Relaxed point defects in PbS2 (P-3m1)

Each is one defect in a periodic cell, named by the atoms that it adds and removes. Nearby atoms may have rearranged, and its site needn't be the most stable one. Unless it was free, the lattice is the bulk crystal's, which may come from another functional.

One Pb vacancy (Pb23S48), relaxed in r2SCAN+rVV10:
71
Lattice="0 0 11.5094 11.4696 6.622 0 -11.4696 6.622 0" pbc="T T T"
Pb -5.829 9.855 0.277
Pb -3.878 6.552 0.481
Pb -2.081 10.291 0.54
S -1.1 4.83 0.587
Pb 5.084 10.177 0.609
Pb 7.343 6.738 1.007
S 2.065 3.506 1.091
S 3.115 8.595 1.16
S 1.637 11.148 1.233
S 0.636 12.848 1.38
S -6.439 6.027 1.464
Pb 0.71 6.749 1.501
S 3.452 2.124 1.585
S 4.951 5.481 1.626
S 10.202 5.891 1.931
S -3.972 9.024 1.933
Pb -0.441 2.606 2.002
S -4.123 3.158 2.092
S -0.532 9.398 3.095
S -4.169 4.421 3.636
S 0.042 4.447 3.993
S -1.68 8.002 4.044
S 5.601 7.684 4.09
S 1.716 1.014 4.217
S 3.853 4.33 4.234
S -1.98 1.29 4.346
S 7.628 4.5 4.332
S -5.758 7.81 4.344
S 3.633 10.977 4.253
S 0.006 10.849 4.409
S 1.795 7.611 4.454
Pb 1.849 3.326 5.585
Pb 5.674 9.901 5.623
Pb -7.672 6.576 5.725
Pb 3.821 6.583 5.726
Pb 7.524 6.692 5.716
Pb -2.073 3.55 5.841
Pb 5.635 3.324 5.947
Pb -3.83 6.74 5.941
Pb -0.103 0.253 6.038
Pb 1.922 9.806 5.994
Pb -0.131 6.562 6.126
Pb -2.066 10.068 6.217
S -5.739 5.446 7.213
S 2.041 5.327 7.31
S -9.588 5.551 7.331
S 5.72 5.581 7.334
S -7.817 8.701 7.314
S 7.414 8.769 7.272
S -0.043 2.432 7.362
S 9.426 5.781 7.422
S 3.858 8.728 7.357
S -3.928 8.872 7.604
S -0.035 8.955 7.61
S -1.604 6.105 8.913
Pb 1.665 3.801 9.744
S 4.317 4.212 9.722
S -7.25 4.315 9.817
S -1.838 4.411 9.916
S -0.37 11.582 9.914
S -3.793 4.066 10.103
S -5.321 7.839 10.073
Pb 1.711 9.548 10.232
S 0.002 0.23 10.371
S 1.63 6.482 10.38
S 6.081 8.045 10.481
S 7.591 4.743 10.605
S -1.649 1.255 10.696
Pb -7.757 6.797 10.663
Pb 4.096 6.557 11.001
S -0.855 8.295 11.244
